Relaxed structures: Cmcm Ca3VN3(001) on P-4m2 AlInP2(100) [zincblende (110)]

2 cells of Ca3VN3(001) on 4 of AlInP2(100), with [110] along [011]; the film is strained by +4.6% and −0.8% in the plane and −0.8% along its normal. The learned potential PET-MAD placed the film on the substrate, for up to three pairs of terminations. DFT then relaxed up to 6 Å on each side of the interface, with the rest of the substrate held and the rest of the film rigid, and the same atoms of each slab alone.

The interface (20 Al, 54 Ca, 20 In, 54 N, 40 P and 18 V atoms), relaxed in r2SCAN+rVV10:
206
Lattice="3.9996 5.688 0 -11.9988 5.688 0 0 0 53.76" pbc="T T F"
P -6.004 3.938 6.694
P -2.005 3.937 6.694
P 1.995 3.937 6.694
P -6.004 9.625 6.694
In -8.005 5.266 7.277
In -4.005 5.266 7.277
In -0.006 5.266 7.277
In -8.005 10.954 7.277
P 0 1.528 8.832
Al -1.999 2.82 8.783
P -7.999 7.216 8.832
P -4 7.216 8.832
P 0 7.216 8.832
Al -9.998 8.508 8.783
Al -5.999 8.508 8.783
Al -1.999 8.508 8.783
P -5.998 4.105 10.825
P -1.998 4.105 10.825
P 2.001 4.105 10.825
P -5.998 9.793 10.825
In -7.997 5.67 10.873
In -3.997 5.67 10.873
In 0.002 5.67 10.873
In -7.997 11.358 10.873
P 0 1.55 12.841
Al -5.999 2.844 12.841
Al -2 2.844 12.841
Al 2 2.844 12.841
P -7.999 7.238 12.841
P -4 7.238 12.841
P 0 7.238 12.841
Al -5.999 8.532 12.841
In 0 0 14.84
P -5.999 4.138 14.84
P -2 4.138 14.84
P 2 4.138 14.84
In -7.999 5.688 14.84
In -4 5.688 14.84
In 0 5.688 14.84
P -5.999 9.826 14.84
P 0 1.55 16.84
Al -5.999 2.844 16.84
Al -2 2.844 16.84
Al 2 2.844 16.84
P -7.999 7.238 16.84
P -4 7.238 16.84
P 0 7.238 16.84
Al -5.999 8.532 16.84
In 0 0 18.84
P -5.999 4.138 18.84
P -2 4.138 18.84
P 2 4.138 18.84
In -7.999 5.688 18.84
In -4 5.688 18.84
In 0 5.688 18.84
P -5.999 9.826 18.84
P 0.028 1.536 20.824
Al -1.985 2.799 20.781
P -0.007 7.243 20.82
Al -2.018 8.522 20.849
Al 1.994 2.88 20.886
P -4.02 7.219 20.879
P -8.003 7.267 20.853
Al -5.994 8.548 20.852
P -1.957 4.127 22.71
In -4.02 5.511 22.749
In 0.035 5.679 22.805
In -7.992 11.368 22.832
P -6.125 4.133 22.868
P 2.035 4.136 22.928
In -8.025 5.802 22.906
P -5.95 9.83 22.862
P 0.066 1.566 24.73
Al -1.949 2.921 24.732
P -0.058 7.235 24.75
Al -2.04 8.412 24.799
Al -5.857 8.5 24.819
P -4.014 6.835 25.024
P -7.931 7.233 25.032
Al 1.905 2.976 25.081
N -5.451 9.323 26.483
N -6.241 3.353 26.606
Ca -10.048 5.931 26.731
V -3.948 8.323 26.819
N 1.739 3.177 26.998
Ca -6.288 5.629 27.002
Ca -1.184 5.58 26.957
Ca -3.799 2.879 27.158
V 2.072 4.969 27.291
Ca -0.609 2.066 27.357
Ca -7.72 8.76 27.368
N 0.981 6.34 27.51
N -8.212 11.044 27.511
N -4.081 7.649 28.371
N -6.657 5.219 29.482
Ca -2.122 8.502 29.525
N -3.694 3.309 29.611
N -1.63 5.555 29.597
V -7.888 6.541 29.62
N -0.724 2.424 29.743
Ca 1.726 2.868 29.723
V -1.928 3.776 29.664
N -9.631 6.078 29.709
N -7.573 8.319 29.711
Ca -5.295 9.292 29.68
Ca -4.222 5.763 29.794
Ca 0.677 6.503 29.777
Ca -8.008 11.298 29.774
Ca -0.583 2.218 32.187
Ca -3.829 3.168 32.188
N 1.701 3.202 32.186
V 2.034 4.985 32.188
Ca -6.582 5.062 32.187
N 3.8 5.439 32.191
Ca -1.562 5.848 32.188
Ca -9.829 6.011 32.188
N -4.298 6.046 32.186
N 0.897 6.392 32.186
V -3.966 7.829 32.188
N -2.2 8.283 32.191
Ca -7.561 8.692 32.188
N -5.102 9.236 32.186
N -0.774 2.36 34.693
Ca 1.685 2.905 34.69
N -3.675 3.318 34.686
V -1.906 3.769 34.69
N -6.773 5.204 34.693
N -1.57 5.549 34.692
Ca -4.314 5.749 34.69
N -9.674 6.162 34.686
Ca 0.708 6.534 34.689
V -7.906 6.613 34.69
N -7.57 8.393 34.692
Ca -2.047 8.434 34.69
Ca -5.291 9.378 34.689
Ca -8.047 11.278 34.69
Ca -0.583 2.218 37.192
Ca -3.829 3.168 37.193
N 1.701 3.202 37.191
V 2.034 4.985 37.192
Ca -6.582 5.062 37.192
N 3.8 5.439 37.196
Ca -1.562 5.848 37.193
Ca -9.829 6.011 37.193
N -4.298 6.046 37.191
N 0.897 6.392 37.19
V -3.966 7.829 37.192
N -2.2 8.283 37.196
Ca -7.561 8.692 37.193
N -5.102 9.236 37.19
N -0.774 2.36 39.697
Ca 1.685 2.905 39.694
N -3.675 3.318 39.69
V -1.906 3.769 39.694
N -6.773 5.204 39.697
N -1.57 5.549 39.696
Ca -4.314 5.749 39.694
N -9.674 6.162 39.69
Ca 0.708 6.534 39.694
V -7.906 6.613 39.694
N -7.57 8.393 39.696
Ca -2.047 8.434 39.695
Ca -5.291 9.378 39.694
Ca -8.047 11.278 39.695
Ca -0.583 2.218 42.197
Ca -3.829 3.168 42.197
N 1.701 3.202 42.195
V 2.034 4.985 42.197
Ca -6.582 5.062 42.197
N 3.8 5.439 42.2
Ca -1.562 5.848 42.197
Ca -9.829 6.011 42.197
N -4.298 6.046 42.195
N 0.897 6.392 42.195
V -3.966 7.829 42.197
N -2.2 8.283 42.2
Ca -7.561 8.692 42.197
N -5.102 9.236 42.195
N -1.61 5.508 44.649
Ca 3.929 5.627 44.646
Ca 0.696 6.494 44.647
N -7.61 8.352 44.649
Ca -2.07 8.471 44.646
Ca -5.304 9.338 44.647
N -0.733 2.373 44.672
Ca 1.728 2.895 44.651
N -3.669 3.271 44.697
V -1.91 3.735 44.711
N -6.732 5.217 44.672
Ca -4.271 5.739 44.651
N -9.668 6.115 44.697
V -7.909 6.579 44.711
N 1.731 3.271 47.049
N 3.774 5.487 47.025
Ca -1.663 5.928 47.037
N -4.268 6.115 47.049
N 0.775 6.369 47.048
N -2.226 8.331 47.025
Ca -7.662 8.772 47.037
N -5.224 9.213 47.048
Ca -0.43 2.224 47.079
V 2 5.039 47.116
Ca -6.429 5.068 47.079
V -4 7.883 47.116
Ca -3.863 2.963 47.166
Ca -9.862 5.807 47.166

The strained slab of Cmcm Ca3VN3(001) alone (54 Ca, 54 N and 18 V atoms), relaxed in r2SCAN+rVV10:
126
Lattice="3.9996 5.688 0 -11.9988 5.688 0 0 0 33.6" pbc="T T F"
Ca -3.877 2.969 6.787
V 2.018 5.032 6.791
Ca -9.877 5.808 6.786
V -3.981 7.874 6.791
Ca -0.428 2.2 6.876
N 1.757 3.239 6.899
Ca -6.426 5.046 6.876
N 3.793 5.487 6.948
Ca -1.648 5.944 6.911
N -4.239 6.081 6.898
N 0.809 6.39 6.905
N -2.206 8.332 6.948
Ca -7.651 8.786 6.91
N -5.194 9.229 6.905
V -1.905 3.73 9.216
V -7.906 6.573 9.216
N -0.724 2.371 9.312
Ca 1.742 2.901 9.304
N -3.65 3.267 9.286
N -6.723 5.215 9.311
N -1.603 5.503 9.328
Ca 3.944 5.614 9.323
Ca -4.256 5.746 9.305
N -9.65 6.109 9.286
Ca 0.726 6.48 9.306
N -7.604 8.346 9.328
Ca -2.055 8.459 9.323
Ca -5.276 9.322 9.306
Ca -0.575 2.215 11.796
Ca -3.821 3.164 11.797
N 1.709 3.199 11.795
V 2.041 4.982 11.796
Ca -6.574 5.059 11.796
N 3.808 5.436 11.8
Ca -1.554 5.845 11.797
Ca -9.821 6.008 11.797
N -4.291 6.043 11.795
N 0.905 6.389 11.794
V -3.958 7.826 11.796
N -2.192 8.28 11.8
Ca -7.554 8.689 11.797
N -5.094 9.233 11.794
N -0.766 2.357 14.301
Ca 1.693 2.902 14.298
N -3.667 3.314 14.294
V -1.899 3.766 14.298
N -6.765 5.201 14.301
N -1.563 5.546 14.3
Ca -4.307 5.746 14.298
N -9.667 6.158 14.294
Ca 0.716 6.531 14.298
V -7.898 6.61 14.298
N -7.562 8.39 14.3
Ca -2.039 8.431 14.299
Ca -5.283 9.375 14.298
Ca -8.039 11.275 14.299
Ca -0.575 2.215 16.801
Ca -3.821 3.164 16.802
N 1.709 3.199 16.799
V 2.041 4.982 16.801
Ca -6.574 5.059 16.801
N 3.808 5.436 16.804
Ca -1.554 5.845 16.802
Ca -9.821 6.008 16.802
N -4.291 6.043 16.799
N 0.905 6.389 16.799
V -3.958 7.826 16.801
N -2.192 8.28 16.804
Ca -7.554 8.689 16.802
N -5.094 9.233 16.799
N -0.766 2.357 19.306
Ca 1.693 2.902 19.303
N -3.667 3.314 19.299
V -1.899 3.766 19.303
N -6.765 5.201 19.306
N -1.563 5.546 19.305
Ca -4.307 5.746 19.303
N -9.667 6.158 19.299
Ca 0.716 6.531 19.303
V -7.898 6.61 19.303
N -7.562 8.39 19.305
Ca -2.039 8.431 19.304
Ca -5.283 9.375 19.303
Ca -8.039 11.275 19.304
Ca -0.575 2.215 21.805
Ca -3.821 3.164 21.806
N 1.709 3.199 21.804
V 2.041 4.982 21.806
Ca -6.574 5.059 21.805
N 3.808 5.436 21.809
Ca -1.554 5.845 21.806
Ca -9.821 6.008 21.806
N -4.291 6.043 21.804
N 0.905 6.389 21.804
V -3.958 7.826 21.806
N -2.192 8.28 21.809
Ca -7.554 8.689 21.806
N -5.094 9.233 21.804
N -0.725 2.37 24.281
Ca 1.736 2.892 24.26
N -3.661 3.268 24.306
V -1.902 3.732 24.319
N -6.725 5.214 24.281
N -1.603 5.505 24.258
Ca 3.937 5.624 24.255
Ca -4.263 5.736 24.26
N -9.661 6.112 24.306
Ca 0.703 6.491 24.256
V -7.902 6.576 24.319
N -7.602 8.349 24.258
Ca -2.062 8.468 24.255
Ca -5.296 9.335 24.256
N 3.781 5.484 26.634
Ca -1.655 5.925 26.645
N -2.218 8.328 26.634
Ca -7.655 8.769 26.645
Ca -0.422 2.221 26.687
N 1.739 3.268 26.657
V 2.008 5.036 26.724
Ca -6.421 5.065 26.687
N -4.261 6.112 26.657
N 0.783 6.366 26.656
V -3.992 7.88 26.724
N -5.217 9.21 26.656
Ca -3.855 2.96 26.774
Ca -9.855 5.804 26.774

The interface (20 Al, 54 Ca, 20 In, 54 N, 40 P and 18 V atoms), relaxed in r2SCAN+rVV10:
206
Lattice="3.9996 5.688 0 -11.9988 5.688 0 0 0 53.76" pbc="T T F"
P -0.003 1.447 6.599
P -8.002 7.135 6.599
P -4.002 7.135 6.599
P -0.003 7.135 6.599
Al -2.002 2.474 7.273
Al -10.001 8.161 7.273
Al -6.002 8.162 7.273
Al -2.002 8.162 7.273
In 0.002 0.021 8.724
In -7.998 5.709 8.724
In -3.998 5.709 8.724
In 0.002 5.709 8.724
P -5.999 4.163 8.891
P -1.999 4.163 8.891
P 2 4.163 8.891
P -5.999 9.851 8.891
P 0.001 1.526 10.811
P -7.998 7.214 10.811
P -3.999 7.214 10.811
P 0.001 7.214 10.811
Al -1.998 2.829 10.868
Al -9.998 8.517 10.868
Al -5.998 8.517 10.868
Al -1.998 8.517 10.868
In 0 0 12.84
P -5.999 4.138 12.84
P -2 4.138 12.84
P 2 4.138 12.84
In -7.999 5.688 12.84
In -4 5.688 12.84
In 0 5.688 12.84
P -5.999 9.826 12.84
P 0 1.55 14.84
Al -5.999 2.844 14.84
Al -2 2.844 14.84
Al 2 2.844 14.84
P -7.999 7.238 14.84
P -4 7.238 14.84
P 0 7.238 14.84
Al -5.999 8.532 14.84
In 0 0 16.84
P -5.999 4.138 16.84
P -2 4.138 16.84
P 2 4.138 16.84
In -7.999 5.688 16.84
In -4 5.688 16.84
In 0 5.688 16.84
P -5.999 9.826 16.84
P 0 1.55 18.839
Al -5.999 2.844 18.839
Al -2 2.844 18.839
Al 2 2.844 18.839
P -7.999 7.238 18.839
P -4 7.238 18.839
P 0 7.238 18.839
Al -5.999 8.532 18.839
P -5.952 4.151 20.801
In -7.981 5.654 20.814
P -6.021 9.861 20.784
P -1.99 4.142 20.873
P 1.969 4.117 20.882
In -3.975 5.718 20.862
In 0.001 5.716 20.871
In 3.965 5.696 20.857
Al -5.985 2.949 22.847
P -7.976 7.211 22.784
P -3.955 7.328 22.785
Al -10.005 8.39 22.808
Al -5.995 8.559 22.757
P -0.089 1.533 22.934
Al -2.01 2.949 22.942
P 0.031 7.273 22.911
In -8.026 11.063 24.681
P -5.865 4.229 24.759
In 0.138 5.582 24.768
P -5.978 9.718 24.765
In -7.94 5.812 24.895
P 1.953 3.726 25.015
P -1.99 4.166 25.011
In -4.058 6.021 24.968
N 0.751 6.381 26.842
Ca -4.105 2.928 26.872
V 2.044 5.111 26.973
N 3.773 5.75 27
Ca -0.572 2.328 27.136
Ca -7.328 8.202 27.164
Ca -9.842 5.356 27.276
V -3.997 7.431 27.356
Ca -6.659 4.59 27.477
Ca -1.727 5.608 27.489
N -4.344 5.707 27.606
N -2.28 7.865 27.613
N -5.109 8.792 27.627
N 1.827 4.331 28.469
Ca -8.192 10.949 29.621
N -0.782 1.999 29.673
Ca 0.691 6.114 29.746
N -7.681 8.021 29.732
V -1.962 3.364 29.759
N -1.611 5.143 29.837
N -9.765 5.777 29.752
V -8.004 6.243 29.804
Ca 1.666 2.524 29.925
N -3.7 2.901 29.896
N -6.844 4.855 29.892
Ca -4.361 5.306 29.907
Ca -2.049 8.061 29.894
Ca -5.363 9.006 29.908
Ca -0.654 1.845 32.32
Ca -3.901 2.795 32.321
N 1.63 2.83 32.318
V 1.962 4.613 32.32
Ca -6.654 4.689 32.32
Ca -1.633 5.475 32.321
Ca -9.9 5.639 32.321
N -4.37 5.674 32.318
N 0.826 6.02 32.318
V -4.037 7.457 32.32
N -2.271 7.911 32.323
Ca -7.633 8.319 32.321
N -5.173 8.864 32.318
N -8.27 10.755 32.323
N -0.845 1.988 34.825
Ca 1.614 2.532 34.822
N -3.746 2.945 34.818
V -1.978 3.396 34.822
N -6.845 4.832 34.825
N -1.642 5.176 34.824
Ca -4.386 5.376 34.822
N -9.746 5.789 34.818
V -7.977 6.24 34.822
Ca 0.637 6.161 34.822
N -7.641 8.02 34.824
Ca -2.119 8.061 34.823
Ca -5.362 9.005 34.822
Ca -8.118 10.905 34.823
Ca -0.654 1.845 37.324
Ca -3.901 2.795 37.325
N 1.63 2.83 37.323
V 1.962 4.613 37.325
Ca -6.654 4.689 37.324
Ca -1.633 5.475 37.325
Ca -9.9 5.639 37.325
N -4.37 5.674 37.323
N 0.826 6.02 37.322
V -4.037 7.457 37.325
N -2.271 7.911 37.328
Ca -7.633 8.319 37.325
N -5.173 8.864 37.322
N -8.27 10.755 37.328
N -0.845 1.988 39.829
Ca 1.614 2.532 39.827
N -3.746 2.945 39.823
V -1.978 3.396 39.827
N -6.845 4.832 39.829
N -1.642 5.176 39.828
Ca -4.386 5.376 39.827
N -9.746 5.789 39.823
V -7.977 6.24 39.827
Ca 0.637 6.161 39.826
N -7.641 8.02 39.828
Ca -2.119 8.061 39.827
Ca -5.362 9.005 39.826
Ca -8.118 10.905 39.827
Ca -0.654 1.845 42.329
Ca -3.901 2.795 42.33
N 1.63 2.83 42.328
V 1.962 4.613 42.329
Ca -6.654 4.689 42.329
Ca -1.633 5.475 42.33
Ca -9.9 5.639 42.33
N -4.37 5.674 42.328
N 0.826 6.02 42.327
V -4.037 7.457 42.329
N -2.271 7.911 42.333
Ca -7.633 8.319 42.33
N -5.173 8.864 42.327
N -8.27 10.755 42.333
N -0.804 2.001 44.805
Ca 1.657 2.523 44.783
N -3.74 2.898 44.83
V -1.981 3.363 44.843
N -6.804 4.845 44.805
N -1.682 5.136 44.781
Ca -4.343 5.367 44.783
N -9.74 5.742 44.83
Ca 0.624 6.122 44.779
V -7.981 6.207 44.843
N -7.681 7.98 44.781
Ca -2.141 8.099 44.778
Ca -5.375 8.966 44.779
Ca -8.141 10.943 44.778
Ca -0.501 1.852 47.211
N 1.66 2.898 47.181
Ca -6.501 4.696 47.211
V 1.928 4.666 47.248
Ca -1.735 5.555 47.169
N -4.34 5.742 47.181
N 0.704 5.996 47.18
V -4.071 7.51 47.248
N -2.297 7.958 47.157
Ca -7.734 8.399 47.169
N -5.296 8.84 47.18
N -8.297 10.802 47.157
Ca -3.934 2.59 47.298
Ca -9.934 5.434 47.298
